Relaxed structures: Amm2 BaTiO3(100) on P-3m1 SrZn2As2(10-11)

4 cells of BaTiO3(100) on 2 of SrZn2As2(10-11), with [011] along [1-210]; the film is strained by +4.7% and +1.0% in the plane and −1.6% along its normal. The learned potential PET-MAD placed the film on the substrate, for up to three pairs of terminations. DFT then relaxed up to 6 Å on each side of the interface, with the rest of the substrate held and the rest of the film rigid, and the same atoms of each slab alone.

The interface (28 As, 20 Ba, 60 O, 14 Sr, 20 Ti and 28 Zn atoms), relaxed in r2SCAN+rVV10:
170
Lattice="4.2022 0 0 0 16.2186 0 0 0 53.76" pbc="T T F"
Zn 4.199 2.88 6.898
Zn 2.098 10.989 6.898
As 2.097 4.111 7.052
As 4.198 12.22 7.052
Sr 4.194 6.382 7.235
Sr 2.092 14.491 7.235
As 4.194 0.538 7.434
As 2.093 8.647 7.434
Zn 2.095 1.651 8.356
Zn 4.196 9.76 8.356
Zn 2.102 4.517 9.571
Zn 0.001 12.626 9.571
As 4.2 5.735 10.309
As 2.099 13.845 10.309
Sr 2.096 8.035 10.541
Sr 4.197 16.145 10.541
As 2.098 2.232 10.776
As 4.199 10.341 10.776
Zn 0 3.435 11.491
Zn 2.101 11.545 11.491
Zn 0 6.194 12.82
Zn 2.101 14.303 12.82
As 2.101 7.382 13.581
As 0 15.491 13.581
Sr 2.101 1.577 13.782
Sr 0 9.686 13.782
As 0 3.88 13.982
As 2.101 11.99 13.982
Zn 2.101 5.069 14.743
Zn 0 13.178 14.743
Zn 2.101 7.827 16.073
Zn 0 15.936 16.073
As 2.101 0.906 16.834
As 0 9.015 16.834
Sr 0 3.21 17.034
Sr 2.101 11.319 17.034
As 2.101 5.514 17.234
As 0 13.623 17.234
Zn 0 6.702 17.995
Zn 2.101 14.811 17.995
Zn 2.101 1.351 19.325
Zn 0 9.46 19.325
As 0 2.539 20.086
As 2.101 10.648 20.086
Sr 2.101 4.843 20.286
Sr 0 12.952 20.286
As 0 7.147 20.486
As 2.101 15.256 20.486
Zn 0 0.226 21.247
Zn 2.101 8.335 21.247
Zn 0 2.984 22.577
Zn 2.101 11.093 22.577
As 2.029 4.21 23.307
As 0.072 12.308 23.314
Sr 2.2 14.637 23.54
Sr 4.104 6.536 23.561
As 0.105 0.66 23.737
As 1.998 8.78 23.758
Zn 2.221 1.829 24.32
Zn 4.083 9.936 24.393
Zn 1.896 4.69 25.73
Zn 0.202 12.82 25.73
As 3.829 5.848 26.62
As 2.481 14.021 26.581
As 2.307 2.306 26.751
As 4.006 10.476 26.826
Zn 0.133 3.528 27.316
Zn 1.973 11.706 27.341
Sr 1.508 8.027 27.445
Sr 0.499 16.159 27.391
O 3.399 8.052 29.193
O 3.038 16.183 29.241
Ti 3.151 5.77 29.332
O 1.394 6.022 29.28
Ti 2.767 13.971 29.326
Ti 2.788 1.808 29.433
O 3.27 3.918 29.359
O 1.391 9.861 29.394
Ti 3.183 9.888 29.425
O 2.967 12.133 29.363
O 0.984 14.164 29.353
O 1.006 1.802 29.488
Ba 0.942 12.017 31.231
O 3.104 1.923 31.324
Ba 0.968 3.871 31.289
O 3.318 5.981 31.269
Ba 1.076 7.895 31.279
O 3.354 10.008 31.301
O 3.078 14.125 31.289
Ba 0.85 16.02 31.306
O 3.173 3.982 33.241
Ti 3.024 5.838 33.246
O 1.206 5.933 33.235
O 3.197 8.027 33.242
O 1.211 9.987 33.23
O 3.151 12.077 33.225
Ti 2.948 13.939 33.237
Ti 2.95 1.773 33.267
O 1.131 1.885 33.267
Ti 3.019 9.896 33.259
O 1.126 14.021 33.257
O 3.117 16.135 33.265
O 3.195 1.927 35.194
Ba 0.969 3.86 35.192
O 3.195 5.982 35.194
Ba 0.969 7.915 35.192
O 3.195 10.037 35.194
Ba 0.969 11.969 35.192
O 3.195 14.091 35.194
Ba 0.969 16.024 35.192
Ti 2.992 1.768 37.144
O 1.159 1.879 37.147
O 3.158 3.988 37.147
Ti 2.992 5.822 37.144
O 1.159 5.934 37.147
O 3.158 8.043 37.147
Ti 2.992 9.877 37.144
O 1.159 9.989 37.147
O 3.158 12.097 37.147
Ti 2.992 13.932 37.144
O 1.159 14.043 37.147
O 3.158 16.152 37.147
O 3.195 1.927 39.102
Ba 0.969 3.86 39.1
O 3.195 5.982 39.102
Ba 0.969 7.915 39.1
O 3.195 10.037 39.102
Ba 0.969 11.969 39.1
O 3.195 14.091 39.102
Ba 0.969 16.024 39.1
Ti 2.992 1.768 41.053
O 1.159 1.879 41.055
O 3.158 3.988 41.055
Ti 2.992 5.822 41.053
O 1.159 5.934 41.055
O 3.158 8.043 41.055
Ti 2.992 9.877 41.053
O 1.159 9.989 41.055
O 3.158 12.097 41.055
Ti 2.992 13.932 41.053
O 1.159 14.043 41.055
O 3.158 16.152 41.055
O 3.203 1.925 42.991
Ba 0.96 3.867 42.979
O 3.203 5.98 42.991
Ba 0.96 7.922 42.979
O 3.203 10.034 42.991
Ba 0.96 11.976 42.979
O 3.203 14.089 42.991
Ba 0.96 16.031 42.979
Ti 2.991 1.807 44.994
O 1.141 1.878 44.987
O 3.143 3.954 44.971
O 1.141 5.933 44.987
Ti 2.991 5.862 44.994
O 3.143 8.009 44.971
Ti 2.991 9.916 44.994
O 1.141 9.987 44.987
O 3.143 12.063 44.971
O 1.141 14.042 44.987
Ti 2.991 13.971 44.994
O 3.143 16.118 44.971
Ba 0.922 3.87 46.786
Ba 0.922 7.924 46.786
Ba 0.922 11.979 46.786
Ba 0.922 16.034 46.786
O 3.23 1.922 46.855
O 3.23 5.976 46.855
O 3.23 10.031 46.855
O 3.23 14.086 46.855

The strained slab of Amm2 BaTiO3(100) alone (20 Ba, 60 O and 20 Ti atoms), relaxed in r2SCAN+rVV10:
100
Lattice="4.2022 0 0 0 16.2186 0 0 0 30.72" pbc="T T F"
O 1.228 1.894 6.642
O 3.205 4.008 6.598
O 1.228 5.949 6.642
O 3.205 8.062 6.598
O 1.228 10.003 6.641
O 3.205 12.117 6.598
O 1.228 14.058 6.642
O 3.205 16.172 6.598
Ti 2.993 1.765 6.727
Ti 2.993 5.82 6.727
Ti 2.993 9.874 6.726
Ti 2.993 13.929 6.726
Ba 0.972 3.858 8.468
Ba 0.972 7.912 8.469
Ba 0.972 11.967 8.468
Ba 0.972 16.021 8.468
O 3.196 1.905 8.57
O 3.196 5.96 8.57
O 3.196 10.014 8.569
O 3.196 14.069 8.57
Ti 2.972 1.75 10.54
O 1.163 1.857 10.523
O 3.156 3.958 10.522
Ti 2.972 5.805 10.54
O 1.163 5.912 10.523
O 3.156 8.013 10.522
Ti 2.972 9.86 10.54
O 1.163 9.967 10.523
O 3.156 12.067 10.522
Ti 2.972 13.914 10.54
O 1.163 14.021 10.523
O 3.156 16.122 10.522
O 3.185 1.907 12.469
Ba 0.96 3.839 12.467
O 3.185 5.961 12.469
Ba 0.96 7.894 12.467
O 3.185 10.016 12.469
Ba 0.96 11.948 12.467
O 3.185 14.071 12.469
Ba 0.96 16.003 12.467
Ti 2.982 1.747 14.42
O 1.149 1.859 14.422
O 3.148 3.967 14.422
Ti 2.982 5.802 14.42
O 1.149 5.913 14.422
O 3.148 8.022 14.422
Ti 2.982 9.856 14.42
O 1.149 9.968 14.422
O 3.148 12.077 14.422
Ti 2.982 13.911 14.42
O 1.149 14.023 14.422
O 3.148 16.131 14.422
O 3.185 1.907 16.377
Ba 0.96 3.839 16.375
O 3.185 5.961 16.377
Ba 0.96 7.894 16.375
O 3.185 10.016 16.377
Ba 0.96 11.948 16.375
O 3.185 14.071 16.377
Ba 0.96 16.003 16.375
Ti 2.982 1.747 18.328
O 1.149 1.859 18.33
O 3.148 3.967 18.33
Ti 2.982 5.802 18.328
O 1.149 5.913 18.33
O 3.148 8.022 18.33
Ti 2.982 9.856 18.328
O 1.149 9.968 18.33
O 3.148 12.077 18.33
Ti 2.982 13.911 18.328
O 1.149 14.023 18.33
O 3.148 16.131 18.33
O 3.193 1.904 20.267
Ba 0.95 3.846 20.254
O 3.193 5.959 20.267
Ba 0.95 7.901 20.254
O 3.193 10.014 20.267
Ba 0.95 11.956 20.254
O 3.193 14.068 20.267
Ba 0.95 16.01 20.254
O 3.134 3.933 22.247
O 3.134 7.988 22.247
O 3.134 12.043 22.247
O 3.134 16.097 22.247
Ti 2.981 1.786 22.269
O 1.131 1.857 22.262
Ti 2.981 5.841 22.269
O 1.131 5.912 22.262
Ti 2.981 9.896 22.269
O 1.131 9.966 22.262
O 1.131 14.021 22.262
Ti 2.981 13.95 22.269
O 3.22 1.901 24.131
Ba 0.912 3.849 24.062
O 3.22 5.956 24.131
Ba 0.912 7.904 24.062
O 3.22 10.01 24.131
Ba 0.912 11.958 24.062
O 3.22 14.065 24.131
Ba 0.912 16.013 24.062

The interface (28 As, 20 Ba, 60 O, 14 Sr, 20 Ti and 28 Zn atoms), relaxed in r2SCAN+rVV10:
170
Lattice="4.2022 0 0 0 16.2186 0 0 0 53.76" pbc="T T F"
Zn 4.199 2.88 6.689
Zn 2.098 10.989 6.689
As 2.097 4.111 6.843
As 4.198 12.22 6.843
Sr 4.194 6.382 7.026
Sr 2.092 14.491 7.026
As 4.194 0.538 7.224
As 2.093 8.647 7.224
Zn 2.095 1.651 8.147
Zn 4.196 9.76 8.147
Zn 2.102 4.517 9.362
Zn 0.001 12.626 9.362
As 4.2 5.735 10.099
As 2.099 13.845 10.099
Sr 2.096 8.035 10.332
Sr 4.197 16.145 10.332
As 2.098 2.232 10.567
As 4.199 10.341 10.567
Zn 0 3.435 11.282
Zn 2.101 11.545 11.282
Zn 0 6.194 12.611
Zn 2.101 14.303 12.611
As 2.101 7.382 13.372
As 0 15.491 13.372
Sr 2.101 1.577 13.573
Sr 0 9.686 13.573
As 0 3.88 13.773
As 2.101 11.99 13.773
Zn 2.101 5.069 14.534
Zn 0 13.178 14.534
Zn 2.101 7.827 15.863
Zn 0 15.936 15.863
As 2.101 0.906 16.624
As 0 9.015 16.624
Sr 0 3.21 16.825
Sr 2.101 11.319 16.825
As 2.101 5.514 17.025
As 0 13.623 17.025
Zn 0 6.702 17.786
Zn 2.101 14.811 17.786
Zn 2.101 1.351 19.116
Zn 0 9.46 19.116
As 0 2.539 19.877
As 2.101 10.648 19.877
Sr 2.101 4.843 20.077
Sr 0 12.952 20.077
As 0 7.147 20.277
As 2.101 15.256 20.277
Zn 0 0.226 21.038
Zn 2.101 8.335 21.038
Zn 0 2.984 22.368
Zn 2.101 11.093 22.368
As 2.077 4.195 23.076
As 0.023 12.301 23.074
Sr 4.148 6.497 23.334
Sr 2.153 14.608 23.333
As 0.108 0.676 23.554
As 1.992 8.787 23.552
Zn 2.237 1.89 24.225
Zn 4.064 10.002 24.234
Zn 2.117 4.702 25.509
Zn 4.183 12.808 25.506
As 4.147 5.809 26.408
As 2.155 13.915 26.394
Sr 0.363 0.065 26.744
As 2.502 2.378 26.673
Sr 1.737 8.185 26.71
As 3.796 10.487 26.687
Zn 0.514 3.583 27.47
Zn 1.567 11.704 27.473
O 0.901 3.784 29.509
Ba 2.981 5.705 29.536
O 1.211 7.889 29.535
O 1.242 11.894 29.521
O 0.933 16.02 29.508
Ba 3.12 13.852 29.565
Ba 2.942 1.7 29.725
Ba 3.195 9.807 29.73
O 1.031 5.811 31.428
Ti 0.926 7.692 31.403
O 3.287 7.77 31.444
O 3.314 11.886 31.448
O 1.058 13.956 31.419
Ti 0.845 15.829 31.403
O 0.97 1.805 31.491
Ti 0.803 3.695 31.451
O 3.164 3.772 31.466
O 1.081 9.917 31.488
Ti 0.955 11.802 31.45
O 3.194 15.889 31.458
Ba 3.032 1.681 33.439
O 1.046 3.821 33.411
Ba 3.048 5.755 33.429
O 1.113 7.848 33.412
Ba 3.082 9.786 33.432
O 1.125 11.931 33.41
Ba 3.065 13.873 33.425
O 1.061 15.964 33.413
O 1.046 1.815 35.357
Ti 0.88 3.649 35.355
O 3.249 3.761 35.357
O 1.046 5.87 35.357
Ti 0.88 7.704 35.355
O 3.249 7.816 35.357
O 1.046 9.924 35.357
Ti 0.88 11.759 35.355
O 3.249 11.87 35.357
O 1.046 13.979 35.357
Ti 0.88 15.813 35.355
O 3.249 15.925 35.357
Ba 3.06 1.687 37.31
O 1.083 3.809 37.312
Ba 3.06 5.742 37.31
O 1.083 7.864 37.312
Ba 3.06 9.796 37.31
O 1.083 11.918 37.312
Ba 3.06 13.851 37.31
O 1.083 15.973 37.312
O 1.046 1.815 39.265
Ti 0.88 3.649 39.263
O 3.249 3.761 39.265
O 1.046 5.87 39.265
Ti 0.88 7.704 39.263
O 3.249 7.816 39.265
O 1.046 9.924 39.265
Ti 0.88 11.759 39.263
O 3.249 11.87 39.265
O 1.046 13.979 39.265
Ti 0.88 15.813 39.263
O 3.249 15.925 39.265
Ba 3.06 1.687 41.219
O 1.083 3.809 41.22
Ba 3.06 5.742 41.219
O 1.083 7.864 41.22
Ba 3.06 9.796 41.219
O 1.083 11.918 41.22
Ba 3.06 13.851 41.219
O 1.083 15.973 41.22
Ti 0.869 3.653 43.148
Ti 0.869 7.707 43.148
Ti 0.869 11.762 43.148
Ti 0.869 15.817 43.148
O 1.055 1.809 43.165
O 3.269 3.763 43.165
O 1.055 5.864 43.165
O 3.269 7.818 43.165
O 1.055 9.918 43.165
O 3.269 11.872 43.165
O 1.055 13.973 43.165
O 3.269 15.927 43.165
O 1.094 3.804 45.115
O 1.094 7.858 45.115
O 1.094 11.913 45.115
O 1.094 15.968 45.115
Ba 3.067 1.7 45.219
Ba 3.067 5.755 45.219
Ba 3.067 9.809 45.219
Ba 3.067 13.864 45.219
Ti 0.888 3.665 46.963
Ti 0.888 7.72 46.963
Ti 0.888 11.775 46.963
Ti 0.888 15.829 46.963
O 1.1 1.855 47.099
O 3.329 3.791 47.052
O 1.1 5.91 47.099
O 3.329 7.846 47.052
O 1.1 9.964 47.099
O 3.329 11.901 47.052
O 1.1 14.019 47.099
O 3.329 15.955 47.052

The strained slab of Amm2 BaTiO3(100) alone (20 Ba, 60 O and 20 Ti atoms), relaxed in r2SCAN+rVV10:
100
Lattice="4.2022 0 0 0 16.2186 0 0 0 30.72" pbc="T T F"
O 1.11 3.804 6.584
O 1.109 7.859 6.584
O 1.109 11.913 6.584
O 1.109 15.968 6.584
Ba 3.015 1.697 6.657
Ba 3.017 5.752 6.657
Ba 3.017 9.807 6.657
Ba 3.016 13.861 6.657
Ti 0.882 3.689 8.446
Ti 0.882 7.744 8.446
Ti 0.882 11.798 8.446
Ti 0.882 15.853 8.446
O 1.035 1.781 8.472
O 3.232 3.758 8.457
O 1.035 5.836 8.472
O 3.231 7.813 8.457
O 1.035 9.891 8.472
O 3.231 11.867 8.457
O 1.035 13.945 8.472
O 3.231 15.922 8.457
O 1.089 3.807 10.446
O 1.089 7.862 10.447
O 1.088 11.916 10.446
O 1.088 15.971 10.446
Ba 3.054 1.697 10.469
Ba 3.054 5.751 10.469
Ba 3.055 9.806 10.469
Ba 3.055 13.861 10.469
O 1.047 1.817 12.39
Ti 0.881 3.651 12.387
O 3.25 3.763 12.39
O 1.047 5.871 12.39
Ti 0.881 7.706 12.387
O 3.25 7.817 12.39
O 1.047 9.926 12.39
Ti 0.881 11.76 12.387
O 3.25 11.872 12.39
O 1.047 13.981 12.39
Ti 0.881 15.815 12.387
O 3.25 15.927 12.39
Ba 3.061 1.689 14.343
O 1.084 3.811 14.345
Ba 3.061 5.743 14.343
O 1.084 7.865 14.345
Ba 3.061 9.798 14.343
O 1.084 11.92 14.345
Ba 3.061 13.853 14.343
O 1.084 15.975 14.345
O 1.047 1.817 16.298
Ti 0.881 3.651 16.296
O 3.25 3.763 16.298
O 1.047 5.871 16.298
Ti 0.881 7.706 16.296
O 3.25 7.817 16.298
O 1.047 9.926 16.298
Ti 0.881 11.76 16.296
O 3.25 11.872 16.298
O 1.047 13.981 16.298
Ti 0.881 15.815 16.296
O 3.25 15.927 16.298
Ba 3.061 1.689 18.251
O 1.084 3.811 18.253
Ba 3.061 5.743 18.251
O 1.084 7.865 18.253
Ba 3.061 9.798 18.251
O 1.084 11.92 18.253
Ba 3.061 13.853 18.251
O 1.084 15.975 18.253
O 1.056 1.811 20.197
Ti 0.87 3.654 20.181
O 3.27 3.765 20.198
O 1.056 5.865 20.197
Ti 0.87 7.709 20.181
O 3.27 7.819 20.198
O 1.056 9.92 20.197
Ti 0.87 11.764 20.181
O 3.27 11.874 20.198
O 1.056 13.975 20.197
Ti 0.87 15.818 20.181
O 3.27 15.929 20.198
O 1.095 3.805 22.147
O 1.095 7.86 22.147
O 1.095 11.915 22.147
O 1.095 15.969 22.147
Ba 3.068 1.702 22.252
Ba 3.068 5.757 22.252
Ba 3.068 9.811 22.252
Ba 3.068 13.866 22.252
Ti 0.889 3.667 23.996
Ti 0.889 7.722 23.996
Ti 0.889 11.776 23.996
Ti 0.889 15.831 23.996
O 1.101 1.857 24.132
O 3.33 3.793 24.085
O 1.101 5.912 24.132
O 3.33 7.848 24.085
O 1.101 9.966 24.132
O 3.33 11.902 24.085
O 1.101 14.021 24.132
O 3.33 15.957 24.085
